Relaxed structures from a DFT study of these cases:
- a Si dangling bond (backed by three Si) with P in place of the Si near the interface of HfO2 on Si(001)
- a Si dangling bond (backed by three Si) near the interface of HfO2 on Si(001)

They can include metastable forms and reference structures, such as a clean host or a free molecule. Learned potentials proposed many of the starting structures, and made any amorphous part.

A periodic cell (H3Hf39O90PSi103, charge -2), relaxed in r2SCAN:
236
Lattice="10.8885 0 0 0 10.8885 0 -0.3885 -0.5417 31.6355" pbc="T T T"
O 1.336 9.346 0.161
O 1.201 4.151 0.268
Si 7.638 8.379 0.393
Si 0.167 10.477 0.413
Si 5.36 10.709 0.441
Si 2.41 3.072 0.558
Si 5.832 4.973 0.734
Si 10.874 5.186 0.663
Si 2.394 8.219 0.712
Si 7.444 3.174 0.755
Si 1.24 1.311 1.696
Si 9.329 9.473 1.705
Si 6.536 1.33 1.862
Si 9.31 4.024 1.941
Si 3.98 4.102 1.943
Si 6.699 6.793 1.911
Si 3.932 9.501 1.9
Si 1.141 6.743 1.989
Si 8.02 -0.024 3.129
Si 2.555 0.015 3.199
Si 10.73 2.599 3.166
Si 5.286 8.121 3.249
Si 10.628 8.148 3.221
Si 5.22 2.653 3.303
Si 2.592 5.438 3.291
Si 8.057 5.47 3.314
Si 1.16 9.517 4.547
Si 9.362 1.296 4.569
Si 1.199 4.01 4.556
Si 6.635 4.058 4.598
Si 6.673 9.511 4.553
Si 3.878 1.313 4.658
Si 3.917 6.798 4.651
Si 9.388 6.801 4.684
Si 5.297 -0.045 5.941
Si 10.702 -0.042 5.95
Si 8.015 2.68 5.929
Si 2.526 8.159 5.944
Si 2.532 2.689 5.981
Si 5.275 5.413 5.976
Si 10.766 5.396 5.951
Si 7.994 8.164 5.97
Si 1.169 1.322 7.319
Si 6.649 1.323 7.318
Si 9.38 4.045 7.293
Si 3.911 4.05 7.344
Si 1.212 6.764 7.341
Si 6.641 6.79 7.319
Si 3.92 9.492 7.299
Si 9.357 9.499 7.348
Si 2.56 -0.034 8.636
Si 8.028 5.425 8.63
Si 7.997 -0.03 8.701
Si 5.283 2.68 8.68
Si 10.716 2.693 8.668
Si 2.569 5.411 8.715
Si 5.261 8.128 8.665
Si 10.716 8.123 8.687
Si 3.895 1.306 10.029
Si 9.37 1.348 10.044
Si 6.672 4.082 9.995
Si 1.221 9.497 10.014
Si 6.606 9.486 10.049
Si 1.187 4.03 10.063
Si 9.361 6.747 10.054
Si 3.948 6.77 10.068
Si -0.122 -0.01 11.352
Si 5.232 -0.039 11.393
Si 2.551 2.649 11.414
Si 8.026 2.75 11.362
Si 5.324 5.391 11.393
Si 10.732 5.401 11.414
Si 2.572 8.141 11.381
Si 7.952 8.082 11.382
Si 6.586 1.425 12.64
Si 9.37 9.49 12.6
Si 3.958 4.01 12.724
Si 1.259 6.743 12.738
Si 1.203 1.297 12.838
Si 9.382 4.056 12.814
Si 6.63 6.722 12.846
Si 3.891 9.483 12.806
Si 8.002 0.044 13.791
Si 10.706 8.134 13.928
Si 5.276 2.686 14.132
Si 2.67 5.385 14.066
Si 2.548 -0.073 14.229
Si -0.11 2.734 14.191
Si 8.027 5.37 14.226
Si 5.207 8.079 14.163
Si 6.686 9.605 15.142
Si 9.254 1.305 15.299
Si 9.516 6.788 15.413
Si 1.348 4.122 15.534
Si 1.139 9.317 15.453
Si 3.974 1.293 15.577
Si 6.59 4.027 15.6
Si 3.852 6.71 15.637
Si 8.133 8.353 16.395
Si 10.359 10.574 16.525
Si 5.577 -0.009 16.739
Si 0.44 5.963 16.692
Si 7.69 2.292 16.762
P 2.053 7.662 16.764
Si 2.936 2.97 16.887
Si 5.134 5.215 17.089
O 9.186 9.491 17.2
O 6.65 1.113 17.346
O 7.021 7.648 17.324
O 4.057 4.007 17.622
H 8.394 2.852 17.947
O 10.613 0.42 17.999
O 5.037 9.889 17.971
O 0.059 5.514 18.211
O 2.378 2.339 18.306
O 5.749 5.77 18.52
Hf 5.979 8.008 18.982
Hf 9.226 10.241 19.268
Hf 0.99 1.398 19.425
O 7.705 9.006 19.406
O 1.672 10.3 19.539
O 3.9 7.897 19.558
Hf 3.675 9.993 19.671
O 10.588 2.863 19.752
O 8.599 6.178 19.84
O 8.084 0.907 19.867
O 4.319 1.07 19.926
Hf 10.143 4.889 19.906
O 5.963 3.024 20.026
Hf 3.923 3.179 20.131
O 10.104 8.768 20.297
Hf 6.825 4.978 20.402
O 2.468 4.571 20.463
O 8.509 3.801 20.597
O 5.471 9.745 20.628
O 6.516 7.141 20.715
O 10.483 0.399 20.764
Hf 6.242 0.913 20.751
O 4.806 5.08 21.018
O 2.071 1.976 21.052
Hf 3.333 6.63 21.103
Hf 8.372 7.864 21.148
Hf 9.208 2.043 21.333
O 0.329 5.288 21.522
Hf 0.855 9.598 21.457
O 1.511 7.66 21.569
O 2.95 10.084 21.623
O 7.602 9.922 21.892
O 7.322 1.963 22.157
O 4.022 2.91 22.201
Hf 1.663 3.816 22.253
O 4.416 7.673 22.31
O 9.131 6.374 22.419
O -0.231 2.834 22.542
O 6.895 4.97 22.462
O 5.248 0.513 22.635
Hf 3.202 0.897 22.705
Hf 5.683 9.132 22.733
O 10.176 8.754 22.849
O 3.029 5.446 22.916
Hf 0.155 6.779 22.983
Hf 5.012 4.54 23.181
O 7.396 7.977 23.234
O 1.065 -0.236 23.254
O 9.205 0.783 23.412
O 2.035 2.272 23.664
Hf 8.61 9.766 23.706
O 0.858 5.056 24.048
Hf 7.825 6.023 24.001
Hf 0.204 1.493 24.07
Hf 6.796 1.505 24.066
O 5.994 3.259 24.349
O 1.641 7.742 24.337
O 6.652 10.374 24.432
O 3.31 -0.229 24.471
O 5.719 6 24.503
O 4.957 8.598 24.748
O 9.936 6.67 24.835
Hf 2.617 5.998 24.933
O 3.663 4.244 25.085
O 8.54 4.433 25.209
Hf 1.665 9.597 25.245
O 0.245 2.872 25.53
O 5.131 1.367 25.595
O 8.846 9.626 25.701
O 0.732 0.419 25.785
O 7.983 1.525 25.767
Hf 10.513 4.819 25.76
O 7.649 7.056 25.832
Hf 4.794 10.296 25.875
Hf 5.672 7.268 26.089
Hf 4.368 3.005 26.415
O 1.411 5.668 26.538
O 3.66 6.835 26.483
Hf 9.413 7.786 26.561
O 0.346 8.73 26.71
Hf 7.797 3.294 26.845
O 3.06 9.508 26.77
O 5.937 4.186 26.891
O 6.226 9.208 27.046
Hf 8.006 -0.128 27.311
Hf 0.476 1.836 27.351
O 2.501 2.703 27.351
O 9.776 3.393 27.351
O 9.893 6.005 27.508
O 4.503 0.334 27.94
O 9.821 0.504 27.86
O 7.107 1.708 28.033
Hf 2.34 6.671 28.113
O 6.116 6.737 28.111
O 8.903 8.907 28.213
O 1.437 0.229 28.543
O 7.828 4.335 28.739
O 3.676 5.288 28.68
Hf -0.068 9.731 28.693
O 4.734 2.954 28.771
Hf 3.128 9.94 28.794
Hf 5.856 4.892 28.887
Hf 10.087 4.635 29.023
O 1.641 8.468 28.98
O 0.524 2.98 29.092
O 6.938 -0.444 29.188
Hf 2.497 3.623 29.172
O 1.201 5.373 29.176
O 4.371 8.441 29.231
Hf 6.358 8.48 29.19
Hf 5.641 1.17 29.291
O 7.484 7.358 30.493
O 10.226 10.24 30.521
O 4.436 -0.034 30.647
O 2.775 2.428 30.747
O 5.377 4.863 30.803
H 7.247 2.291 30.902
O 9.783 5.114 30.917
H 2.655 7.001 31.186
O 6.083 9.014 31.57

A periodic cell (H3Hf39O90PSi103, charge -1, net moment 1 μB), relaxed in r2SCAN:
236
Lattice="10.8885 0 0 0 10.8885 0 -0.3885 -0.5417 31.6355" pbc="T T T"
O 1.341 9.345 0.16
O 1.2 4.146 0.274
Si 7.643 8.382 0.386
Si 0.17 10.474 0.404
Si 5.37 10.716 0.436
Si 2.413 3.069 0.548
Si 7.454 3.174 0.745
Si 5.838 4.97 0.725
Si 10.875 5.185 0.655
Si 2.402 8.217 0.698
Si 1.243 1.309 1.687
Si 9.334 9.473 1.7
Si 6.545 1.334 1.858
Si 9.313 4.023 1.936
Si 3.984 4.101 1.933
Si 6.703 6.792 1.902
Si 3.938 9.501 1.888
Si 1.147 6.742 1.977
Si 8.024 -0.025 3.124
Si 2.559 0.011 3.19
Si 10.734 2.599 3.159
Si 5.29 8.121 3.241
Si 10.636 8.147 3.213
Si 5.225 2.655 3.297
Si 2.595 5.437 3.282
Si 8.059 5.468 3.307
Si 1.202 4.01 4.548
Si 1.165 9.516 4.538
Si 6.676 9.51 4.545
Si 3.883 1.312 4.646
Si 9.365 1.297 4.559
Si 6.637 4.059 4.592
Si 3.92 6.798 4.639
Si 9.392 6.8 4.672
Si 5.3 -0.047 5.937
Si 10.708 -0.044 5.943
Si 8.015 2.682 5.925
Si 10.769 5.395 5.946
Si 2.527 8.159 5.94
Si 2.534 2.689 5.973
Si 5.278 5.412 5.971
Si 7.997 8.164 5.964
Si 1.172 1.323 7.311
Si 6.65 1.323 7.313
Si 3.912 4.05 7.337
Si 9.38 4.045 7.287
Si 1.213 6.765 7.335
Si 6.643 6.79 7.311
Si 3.921 9.492 7.293
Si 9.36 9.499 7.34
Si 2.561 -0.033 8.635
Si 8.026 5.424 8.628
Si 7.999 -0.031 8.699
Si 5.285 2.681 8.679
Si 10.72 2.694 8.666
Si 2.569 5.409 8.713
Si 5.265 8.129 8.664
Si 10.717 8.124 8.686
Si 3.895 1.309 10.026
Si 9.372 1.348 10.039
Si 6.672 4.081 9.994
Si 9.359 6.749 10.049
Si 1.222 9.499 10.011
Si 6.608 9.485 10.046
Si 1.189 4.029 10.061
Si 3.949 6.77 10.064
Si -0.12 -0.008 11.355
Si 5.234 -0.039 11.394
Si 2.551 2.651 11.417
Si 8.027 2.749 11.362
Si 5.324 5.392 11.396
Si 10.73 5.4 11.413
Si 2.572 8.144 11.38
Si 7.95 8.083 11.385
Si 6.589 1.425 12.64
Si 9.368 9.493 12.6
Si 3.957 4.013 12.727
Si 1.254 6.75 12.732
Si 1.202 1.302 12.84
Si 9.379 4.057 12.814
Si 6.629 6.723 12.847
Si 3.891 9.483 12.804
Si 8.001 0.044 13.803
Si 10.705 8.138 13.939
Si 5.28 2.688 14.137
Si 2.662 5.392 14.071
Si 2.55 -0.071 14.233
Si -0.112 2.736 14.195
Si 8.025 5.37 14.231
Si 5.205 8.082 14.167
Si 6.686 9.602 15.15
Si 9.257 1.306 15.306
Si 9.509 6.789 15.421
Si 1.343 4.121 15.536
Si 1.147 9.316 15.46
Si 3.974 1.297 15.577
Si 6.591 4.031 15.609
Si 3.843 6.723 15.639
Si 8.126 8.351 16.416
Si 10.361 10.574 16.544
Si 5.573 -0.008 16.749
Si 0.435 5.961 16.706
Si 7.692 2.294 16.779
P 2.05 7.666 16.776
Si 2.93 2.967 16.893
Si 5.126 5.223 17.099
O 9.186 9.489 17.203
O 6.65 1.113 17.344
O 7.004 7.65 17.328
O 4.047 4.013 17.606
O 10.605 0.425 18.008
H 8.396 2.849 17.964
O 5.027 9.892 17.969
O 0.061 5.512 18.22
O 2.37 2.332 18.3
O 5.736 5.774 18.526
Hf 5.973 8.01 19.004
Hf 9.224 10.243 19.283
Hf 0.99 1.402 19.44
O 7.706 9.004 19.404
O 1.666 10.3 19.537
O 3.895 7.896 19.558
Hf 3.667 9.994 19.678
O 10.583 2.864 19.754
O 8.592 6.174 19.835
O 8.082 0.91 19.869
O 4.322 1.067 19.926
Hf 10.136 4.888 19.92
O 5.966 3.025 20.022
Hf 3.93 3.176 20.158
O 10.104 8.764 20.297
Hf 6.825 4.973 20.416
O 2.47 4.567 20.468
O 8.509 3.801 20.614
O 5.472 9.735 20.622
O 6.515 7.139 20.726
O 10.48 0.398 20.77
Hf 6.241 0.903 20.757
O 4.806 5.074 21.028
O 2.074 1.975 21.058
Hf 3.328 6.626 21.108
Hf 8.375 7.864 21.154
Hf 9.203 2.039 21.348
O 0.331 5.289 21.526
Hf 0.853 9.594 21.462
O 1.51 7.658 21.571
O 2.946 10.081 21.624
O 7.604 9.921 21.886
O 7.312 1.96 22.161
O 4.032 2.9 22.213
Hf 1.659 3.817 22.262
O 4.413 7.672 22.31
O 9.13 6.37 22.414
O -0.231 2.835 22.544
O 6.895 4.964 22.47
O 5.244 0.497 22.635
Hf 3.198 0.889 22.717
Hf 5.684 9.125 22.736
O 10.174 8.752 22.846
O 3.028 5.445 22.918
Hf 0.153 6.779 22.987
Hf 5.012 4.54 23.193
O 7.401 7.978 23.235
O 1.064 -0.237 23.256
O 9.206 0.785 23.404
O 2.034 2.27 23.668
Hf 8.61 9.768 23.707
O 0.857 5.055 24.048
Hf 7.826 6.023 24.004
Hf 0.202 1.492 24.073
Hf 6.79 1.504 24.072
O 1.636 7.742 24.338
O 5.994 3.262 24.367
O 6.657 10.373 24.433
O 3.304 -0.234 24.477
O 5.719 6.003 24.503
O 4.958 8.598 24.745
O 9.933 6.669 24.834
Hf 2.615 6 24.934
O 3.661 4.247 25.082
O 8.54 4.433 25.206
Hf 1.661 9.595 25.248
O 0.244 2.872 25.531
O 5.127 1.362 25.587
O 8.853 9.627 25.699
O 0.727 0.416 25.786
O 7.986 1.526 25.763
Hf 10.511 4.817 25.758
O 7.647 7.056 25.834
Hf 4.793 10.293 25.875
Hf 5.67 7.267 26.088
Hf 4.37 3.006 26.408
O 1.409 5.666 26.536
O 3.657 6.835 26.483
Hf 9.409 7.785 26.561
O 0.346 8.725 26.718
Hf 7.794 3.298 26.841
O 3.059 9.501 26.771
O 5.934 4.193 26.89
O 6.227 9.209 27.043
Hf 8.007 -0.124 27.306
O 2.501 2.704 27.345
Hf 0.476 1.836 27.352
O 9.772 3.392 27.351
O 9.892 6.004 27.506
O 4.499 0.336 27.934
O 9.82 0.504 27.86
O 7.103 1.712 28.023
Hf 2.329 6.67 28.109
O 6.113 6.74 28.109
O 8.898 8.906 28.212
O 1.436 0.228 28.543
O 7.825 4.337 28.737
O 3.672 5.294 28.681
Hf -0.069 9.729 28.686
O 4.731 2.959 28.766
Hf 3.127 9.937 28.788
Hf 5.853 4.896 28.881
Hf 10.083 4.634 29.018
O 1.644 8.467 28.984
O 0.524 2.981 29.09
O 6.939 -0.437 29.184
Hf 2.498 3.625 29.163
O 1.196 5.373 29.176
O 4.386 8.46 29.246
Hf 6.369 8.486 29.179
Hf 5.637 1.173 29.28
O 7.49 7.36 30.49
O 10.224 10.237 30.518
O 4.447 -0.017 30.656
O 2.777 2.43 30.741
O 5.374 4.862 30.8
H 7.267 2.29 30.898
O 9.779 5.112 30.917
H 2.664 6.996 31.176
O 6.096 9.023 31.58

A periodic cell (H3Hf39O90PSi103), relaxed in r2SCAN:
236
Lattice="10.8885 0 0 0 10.8885 0 -0.3885 -0.5417 31.6355" pbc="T T T"
O 1.343 9.35 0.155
O 1.2 4.146 0.271
Si 7.647 8.383 0.379
Si 0.171 10.478 0.396
Si 5.373 10.716 0.426
Si 2.414 3.071 0.536
Si 10.876 5.187 0.646
Si 7.457 3.178 0.732
Si 5.839 4.972 0.717
Si 2.405 8.219 0.682
Si 1.246 1.312 1.675
Si 9.337 9.475 1.691
Si 6.549 1.337 1.843
Si 9.314 4.024 1.924
Si 3.986 4.102 1.922
Si 6.706 6.793 1.892
Si 3.941 9.501 1.875
Si 1.151 6.745 1.962
Si 8.026 -0.022 3.11
Si 10.737 2.601 3.145
Si 2.562 0.012 3.174
Si 5.293 8.123 3.226
Si 10.64 8.149 3.198
Si 5.229 2.657 3.282
Si 2.597 5.44 3.267
Si 8.061 5.47 3.294
Si 9.367 1.3 4.542
Si 1.204 4.013 4.53
Si 1.168 9.518 4.52
Si 6.678 9.513 4.528
Si 3.886 1.313 4.627
Si 6.639 4.061 4.575
Si 3.922 6.801 4.621
Si 9.395 6.802 4.654
Si 5.302 -0.045 5.921
Si 10.711 -0.042 5.926
Si 8.016 2.684 5.909
Si 10.771 5.397 5.931
Si 2.528 8.162 5.923
Si 7.999 8.165 5.946
Si 2.537 2.692 5.954
Si 5.279 5.413 5.953
Si 1.175 1.326 7.29
Si 6.652 1.326 7.295
Si 9.381 4.048 7.269
Si 3.913 4.05 7.317
Si 1.214 6.768 7.317
Si 6.644 6.792 7.291
Si 3.921 9.495 7.276
Si 9.363 9.5 7.32
Si 2.562 -0.029 8.621
Si 10.723 2.696 8.649
Si 8.024 5.424 8.614
Si 5.266 8.13 8.648
Si 8.002 -0.03 8.684
Si 5.287 2.684 8.665
Si 2.57 5.41 8.698
Si 10.718 8.126 8.672
Si 3.896 1.314 10.012
Si 9.376 1.35 10.022
Si 1.19 4.029 10.046
Si 6.673 4.081 9.982
Si 3.95 6.772 10.047
Si 9.356 6.751 10.031
Si 1.223 9.502 9.996
Si 6.611 9.485 10.029
Si -0.118 -0.005 11.351
Si 5.237 -0.04 11.386
Si 2.551 2.654 11.411
Si 8.029 2.749 11.354
Si 5.323 5.394 11.391
Si 10.726 5.4 11.405
Si 2.573 8.148 11.369
Si 7.947 8.083 11.379
Si 6.594 1.423 12.633
Si 9.364 9.496 12.592
Si 3.954 4.018 12.724
Si 1.247 6.761 12.717
Si 1.203 1.308 12.834
Si 9.377 4.057 12.807
Si 6.629 6.723 12.842
Si 3.892 9.482 12.795
Si 8 0.043 13.817
Si 10.703 8.141 13.952
Si 5.283 2.69 14.139
Si 2.651 5.401 14.075
Si 2.554 -0.07 14.233
Si -0.115 2.737 14.196
Si 8.023 5.368 14.234
Si 5.205 8.085 14.17
Si 6.689 9.594 15.161
Si 9.265 1.305 15.315
Si 9.503 6.786 15.43
Si 1.339 4.117 15.535
Si 1.158 9.315 15.466
Si 3.975 1.299 15.575
Si 6.594 4.032 15.616
Si 3.835 6.736 15.64
Si 8.121 8.344 16.442
Si 10.365 10.571 16.569
Si 0.43 5.954 16.723
Si 5.569 -0.01 16.759
Si 7.695 2.295 16.797
P 2.047 7.667 16.789
Si 2.923 2.961 16.897
Si 5.119 5.227 17.111
O 9.189 9.482 17.207
O 6.652 1.111 17.34
O 6.987 7.645 17.331
O 4.037 4.016 17.584
O 10.597 0.426 18.02
H 8.396 2.848 17.982
O 5.018 9.893 17.966
O 0.064 5.508 18.231
O 2.356 2.318 18.288
O 5.72 5.774 18.533
Hf 5.968 8.007 19.029
Hf 9.223 10.242 19.305
O 7.709 8.997 19.401
Hf 0.993 1.404 19.462
O 1.663 10.297 19.537
O 3.892 7.894 19.559
Hf 3.664 9.994 19.69
O 10.58 2.861 19.757
O 8.588 6.164 19.832
O 8.082 0.913 19.874
O 4.33 1.063 19.925
Hf 10.133 4.882 19.94
O 5.975 3.023 20.022
Hf 3.943 3.172 20.197
O 10.108 8.757 20.302
Hf 6.831 4.964 20.437
O 2.477 4.56 20.476
O 8.515 3.797 20.64
O 5.477 9.724 20.617
O 6.518 7.132 20.737
O 10.48 0.394 20.779
Hf 6.243 0.89 20.767
O 4.812 5.066 21.044
O 2.083 1.973 21.067
Hf 3.327 6.621 21.119
Hf 8.38 7.86 21.164
Hf 9.202 2.031 21.369
O 0.338 5.287 21.532
Hf 0.855 9.588 21.471
O 1.514 7.654 21.575
O 2.947 10.076 21.627
O 7.614 9.916 21.879
O 7.306 1.953 22.171
O 4.047 2.887 22.233
Hf 1.659 3.818 22.277
O 4.414 7.671 22.313
O 9.134 6.364 22.411
O -0.226 2.834 22.549
O 6.9 4.953 22.485
O 5.242 0.477 22.638
Hf 3.197 0.877 22.736
Hf 5.689 9.118 22.745
O 10.179 8.75 22.847
O 3.031 5.443 22.923
Hf 0.156 6.777 22.994
Hf 5.015 4.539 23.212
O 7.41 7.977 23.236
O 1.071 -0.236 23.256
O 9.214 0.785 23.397
O 2.037 2.269 23.675
Hf 8.615 9.77 23.711
Hf 7.834 6.021 24.011
Hf 0.206 1.489 24.081
Hf 6.787 1.501 24.085
O 0.86 5.052 24.051
O 1.636 7.741 24.34
O 5.993 3.261 24.392
O 6.669 10.368 24.432
O 3.303 -0.241 24.486
O 5.726 6.005 24.505
O 4.964 8.599 24.746
O 9.934 6.668 24.834
Hf 2.617 6.002 24.941
O 3.666 4.25 25.083
O 8.545 4.431 25.206
Hf 1.661 9.589 25.261
O 0.25 2.871 25.535
O 5.128 1.352 25.585
O 8.865 9.628 25.7
O 0.727 0.411 25.79
O 7.995 1.526 25.761
Hf 10.515 4.814 25.762
O 7.651 7.056 25.836
Hf 4.791 10.287 25.885
Hf 5.674 7.266 26.092
Hf 4.381 3.006 26.403
O 1.411 5.667 26.539
O 3.661 6.838 26.484
Hf 9.411 7.783 26.566
O 0.352 8.719 26.728
Hf 7.798 3.299 26.841
O 3.06 9.496 26.78
O 5.939 4.198 26.891
O 6.232 9.209 27.044
Hf 8.014 -0.123 27.305
O 2.509 2.705 27.34
Hf 0.482 1.836 27.356
O 9.776 3.392 27.352
O 9.895 6.002 27.506
O 4.5 0.335 27.935
O 9.824 0.505 27.862
O 7.101 1.712 28.015
Hf 2.332 6.674 28.112
O 6.119 6.742 28.109
O 8.899 8.907 28.212
O 1.439 0.229 28.546
O 7.828 4.336 28.738
O 3.676 5.298 28.678
Hf -0.065 9.73 28.686
O 4.736 2.961 28.763
Hf 3.13 9.937 28.798
Hf 5.858 4.899 28.877
Hf 10.089 4.633 29.017
O 1.649 8.469 28.994
O 0.532 2.983 29.09
O 6.943 -0.433 29.185
Hf 2.507 3.628 29.155
O 1.2 5.375 29.178
O 4.395 8.462 29.248
Hf 6.377 8.488 29.174
Hf 5.64 1.175 29.274
O 7.497 7.361 30.487
O 10.218 10.243 30.516
O 4.443 -0.017 30.653
O 2.784 2.431 30.736
O 5.37 4.869 30.797
H 7.281 2.297 30.888
O 9.775 5.117 30.915
H 2.669 7 31.161
O 6.102 9.025 31.58

A periodic cell (H3Hf39O90PSi103), relaxed in HSE06:
236
Lattice="10.8885 0 0 0 10.8885 0 -0.3885 -0.5417 31.6355" pbc="T T T"
O 1.347 9.355 0.187
O 1.192 4.139 0.31
Si 7.645 8.396 0.401
Si 0.175 10.481 0.408
Si 5.385 10.73 0.453
Si 2.411 3.073 0.561
Si 5.844 4.972 0.739
Si 10.875 5.188 0.663
Si 2.406 8.228 0.716
Si 7.458 3.184 0.777
Si 1.242 1.315 1.696
Si 9.339 9.483 1.708
Si 6.551 1.342 1.88
Si 3.986 4.105 1.94
Si 6.703 6.801 1.908
Si 3.943 9.514 1.896
Si 9.315 4.035 1.951
Si 1.147 6.747 1.981
Si 8.029 -0.019 3.131
Si 2.559 0.019 3.193
Si 10.736 2.605 3.162
Si 5.29 8.128 3.242
Si 10.635 8.152 3.213
Si 5.224 2.662 3.303
Si 2.595 5.442 3.281
Si 8.057 5.479 3.31
Si 1.202 4.016 4.542
Si 1.165 9.52 4.531
Si 6.677 9.516 4.541
Si 3.881 1.317 4.645
Si 9.366 1.305 4.558
Si 6.636 4.066 4.586
Si 3.918 6.806 4.633
Si 9.391 6.808 4.669
Si 5.299 -0.043 5.93
Si 10.708 -0.04 5.935
Si 8.01 2.688 5.917
Si 10.767 5.399 5.938
Si 2.523 8.164 5.931
Si 2.532 2.696 5.966
Si 5.274 5.416 5.962
Si 7.994 8.169 5.958
Si 1.17 1.328 7.296
Si 6.647 1.329 7.3
Si 9.376 4.05 7.272
Si 3.909 4.054 7.324
Si 1.209 6.77 7.322
Si 6.639 6.794 7.296
Si 3.917 9.496 7.279
Si 9.358 9.504 7.327
Si 2.557 -0.028 8.621
Si 10.716 2.696 8.649
Si 8.018 5.425 8.614
Si 5.26 8.132 8.648
Si 7.995 -0.028 8.686
Si 5.281 2.684 8.667
Si 2.564 5.412 8.7
Si 10.712 8.127 8.674
Si 3.89 1.313 10.009
Si 9.369 1.352 10.02
Si 1.183 4.029 10.042
Si 6.667 4.082 9.978
Si 3.944 6.773 10.045
Si 9.349 6.75 10.028
Si 1.217 9.503 9.993
Si 6.604 9.486 10.025
Si -0.126 -0.006 11.344
Si 8.023 2.749 11.348
Si 5.23 -0.041 11.38
Si 2.543 2.651 11.402
Si 5.316 5.393 11.383
Si 10.719 5.399 11.397
Si 2.566 8.148 11.362
Si 7.938 8.081 11.37
Si 6.587 1.423 12.621
Si 9.354 9.494 12.579
Si 3.945 4.015 12.708
Si 1.239 6.759 12.704
Si 1.195 1.306 12.824
Si 9.37 4.056 12.798
Si 6.621 6.723 12.831
Si 3.883 9.481 12.785
Si 7.99 0.038 13.802
Si 10.692 8.137 13.933
Si 5.274 2.689 14.121
Si 2.64 5.397 14.055
Si 2.545 -0.073 14.219
Si -0.122 2.734 14.181
Si 8.015 5.369 14.218
Si 5.194 8.082 14.155
Si 6.677 9.591 15.146
Si 9.259 1.298 15.296
Si 9.494 6.787 15.412
Si 1.146 9.307 15.445
Si 1.33 4.116 15.514
Si 3.967 1.298 15.553
Si 6.582 4.032 15.593
Si 3.822 6.727 15.617
Si 8.114 8.348 16.426
Si 10.357 10.564 16.555
Si 5.557 -0.009 16.741
Si 0.419 5.949 16.7
Si 7.684 2.292 16.762
P 2.036 7.657 16.758
Si 2.915 2.959 16.873
Si 5.108 5.224 17.09
O 9.18 9.483 17.194
O 6.642 1.113 17.303
O 6.983 7.66 17.323
O 4.028 4.014 17.551
O 10.597 0.411 18.008
H 8.382 2.838 17.95
O 5.008 9.908 17.957
O 0.046 5.504 18.204
O 2.342 2.308 18.253
O 5.709 5.773 18.509
Hf 5.968 8.006 19.023
Hf 9.223 10.238 19.297
Hf 0.996 1.402 19.446
O 7.714 8.986 19.404
O 1.668 10.303 19.533
O 3.895 7.901 19.556
Hf 3.669 9.998 19.692
O 10.582 2.857 19.751
O 8.593 6.156 19.842
O 8.081 0.901 19.878
O 4.331 1.067 19.94
Hf 10.136 4.877 19.925
O 5.973 3.02 20.042
Hf 3.946 3.176 20.215
O 10.103 8.762 20.304
Hf 6.834 4.96 20.446
O 2.484 4.569 20.482
O 8.52 3.792 20.627
O 5.481 9.727 20.613
O 6.521 7.12 20.72
O 10.484 0.395 20.762
Hf 6.244 0.889 20.776
O 2.088 1.986 21.05
O 4.815 5.066 21.049
Hf 3.331 6.624 21.119
Hf 8.377 7.855 21.16
Hf 9.206 2.028 21.358
O 0.333 5.285 21.525
Hf 0.852 9.587 21.465
O 1.512 7.654 21.573
O 2.941 10.081 21.62
O 7.607 9.906 21.887
O 7.317 1.94 22.18
O 4.039 2.893 22.24
Hf 1.655 3.82 22.273
O 4.418 7.675 22.308
O 9.134 6.369 22.418
O -0.226 2.827 22.542
O 6.901 4.948 22.49
O 5.239 0.478 22.64
Hf 3.191 0.875 22.731
Hf 5.69 9.118 22.75
O 10.183 8.75 22.847
O 3.033 5.45 22.923
Hf 0.154 6.777 22.991
Hf 5.013 4.544 23.217
O 7.41 7.972 23.233
O 1.079 -0.234 23.252
O 9.229 0.771 23.398
O 2.032 2.267 23.662
Hf 8.613 9.764 23.709
O 0.862 5.056 24.049
Hf 7.837 6.019 24.017
Hf 0.207 1.488 24.076
Hf 6.774 1.499 24.091
O 1.631 7.74 24.341
O 5.968 3.252 24.397
O 6.668 10.367 24.426
O 3.309 -0.248 24.481
O 5.738 6 24.512
O 9.933 6.658 24.836
O 4.974 8.591 24.752
Hf 2.612 6.004 24.938
O 3.667 4.26 25.079
O 8.547 4.427 25.218
Hf 1.663 9.591 25.253
O 0.248 2.865 25.534
O 5.127 1.343 25.597
O 8.859 9.617 25.699
O 0.736 0.413 25.782
O 7.982 1.521 25.764
Hf 10.516 4.809 25.764
O 7.656 7.052 25.839
Hf 4.795 10.278 25.884
Hf 5.681 7.259 26.101
Hf 4.386 3.01 26.391
O 1.414 5.664 26.538
O 3.661 6.833 26.484
Hf 9.419 7.779 26.563
O 0.349 8.728 26.722
O 3.064 9.496 26.772
Hf 7.809 3.291 26.858
O 5.946 4.179 26.906
O 6.229 9.193 27.047
Hf 8.026 -0.13 27.31
O 2.523 2.7 27.341
Hf 0.494 1.831 27.352
O 9.789 3.393 27.356
O 9.906 5.997 27.508
O 4.513 0.314 27.942
O 9.838 0.498 27.859
O 7.125 1.701 28.032
Hf 2.337 6.654 28.11
O 6.116 6.731 28.121
O 8.915 8.906 28.209
O 1.447 0.218 28.543
O 7.834 4.329 28.74
O 3.684 5.281 28.682
Hf -0.058 9.726 28.687
O 4.744 2.944 28.776
Hf 3.132 9.926 28.781
Hf 5.859 4.881 28.891
Hf 10.102 4.628 29.021
O 1.657 8.455 28.977
O 0.544 2.977 29.083
O 6.953 -0.448 29.178
Hf 2.517 3.613 29.163
O 1.214 5.358 29.18
Hf 6.375 8.481 29.179
Hf 5.653 1.158 29.276
O 4.401 8.471 29.267
O 7.488 7.377 30.511
O 10.24 10.235 30.524
O 4.479 0.003 30.679
O 2.771 2.439 30.76
O 5.384 4.843 30.814
H 7.289 2.298 30.938
O 9.792 5.104 30.92
H 2.668 7.009 31.197
O 6.108 9.039 31.619
